Relaxed structures from a DFT study of a free-standing 1.06 nm diameter [111] nanowire of CoAl (Pm-3m); 38 atoms per repeat

They can include metastable forms, forms that only their symmetry keeps from distorting, and reference structures, such as a clean host or a free molecule. Many lattices were held, and may come from another functional.

A wire (19 Al and 19 Co atoms), relaxed in PBEsol:
38
Lattice="4.8899 0 0 0 20.2 0 0 -10.1 17.4937" pbc="T F F"
Al 2.445 5.05 4.668
Al 0.829 2.766 4.792
Co 0 5.05 4.83
Al 4.061 7.334 4.792
Co 3.293 2.843 4.924
Co 1.597 7.257 4.924
Al 2.445 1.518 6.707
Al 2.445 8.582 6.707
Co 0 1.658 6.788
Co 1.644 3.915 6.781
Al 4.083 3.921 6.791
Al 0.807 6.179 6.791
Co 3.246 6.185 6.781
Co 0 8.442 6.788
Al 4.061 0.483 8.747
Co 1.597 0.636 8.747
Al 0.807 2.792 8.747
Co 3.246 2.78 8.747
Co 0 5.05 8.747
Al 2.445 5.05 8.747
Co 1.644 7.32 8.747
Al 4.083 7.308 8.747
Co 3.293 9.464 8.747
Al 0.829 9.617 8.747
Co 0 1.658 10.705
Co 1.644 3.915 10.713
Al 4.083 3.921 10.703
Al 0.807 6.179 10.703
Co 3.246 6.185 10.713
Co 0 8.442 10.705
Al 2.445 1.518 10.786
Al 2.445 8.582 10.786
Co 3.293 2.843 12.57
Co 1.597 7.257 12.569
Al 0.829 2.766 12.702
Co 0 5.05 12.664
Al 4.061 7.334 12.702
Al 2.445 5.05 12.826

A wire (19 Al and 19 Co atoms, net moment 8.2 μB), relaxed in PBEsol:
38
Lattice="4.8899 0 0 0 20.2 0 0 -10.1 17.4937" pbc="T F F"
Al 2.445 5.05 4.678
Al 0.832 2.764 4.787
Co 0 5.05 4.834
Al 4.058 7.336 4.787
Co 3.31 2.827 4.897
Co 1.58 7.273 4.897
Al 2.445 1.527 6.713
Al 2.445 8.573 6.713
Co 0 1.661 6.79
Co 1.643 3.916 6.783
Al 4.08 3.917 6.785
Al 0.81 6.183 6.785
Co 3.247 6.184 6.783
Co 0 8.439 6.79
Al 4.058 0.478 8.747
Co 1.58 0.604 8.747
Al 0.81 2.785 8.747
Co 3.247 2.782 8.747
Co 0 5.05 8.747
Al 2.445 5.05 8.747
Co 1.643 7.318 8.747
Al 4.08 7.315 8.747
Co 3.31 9.496 8.747
Al 0.832 9.622 8.747
Co 0 1.661 10.703
Co 1.643 3.916 10.711
Al 4.08 3.917 10.709
Al 0.81 6.183 10.709
Co 3.247 6.184 10.711
Co 0 8.439 10.703
Al 2.445 1.527 10.781
Al 2.445 8.573 10.781
Co 3.31 2.827 12.597
Co 1.58 7.273 12.597
Al 0.832 2.764 12.707
Co 0 5.05 12.66
Al 4.058 7.336 12.707
Al 2.445 5.05 12.815
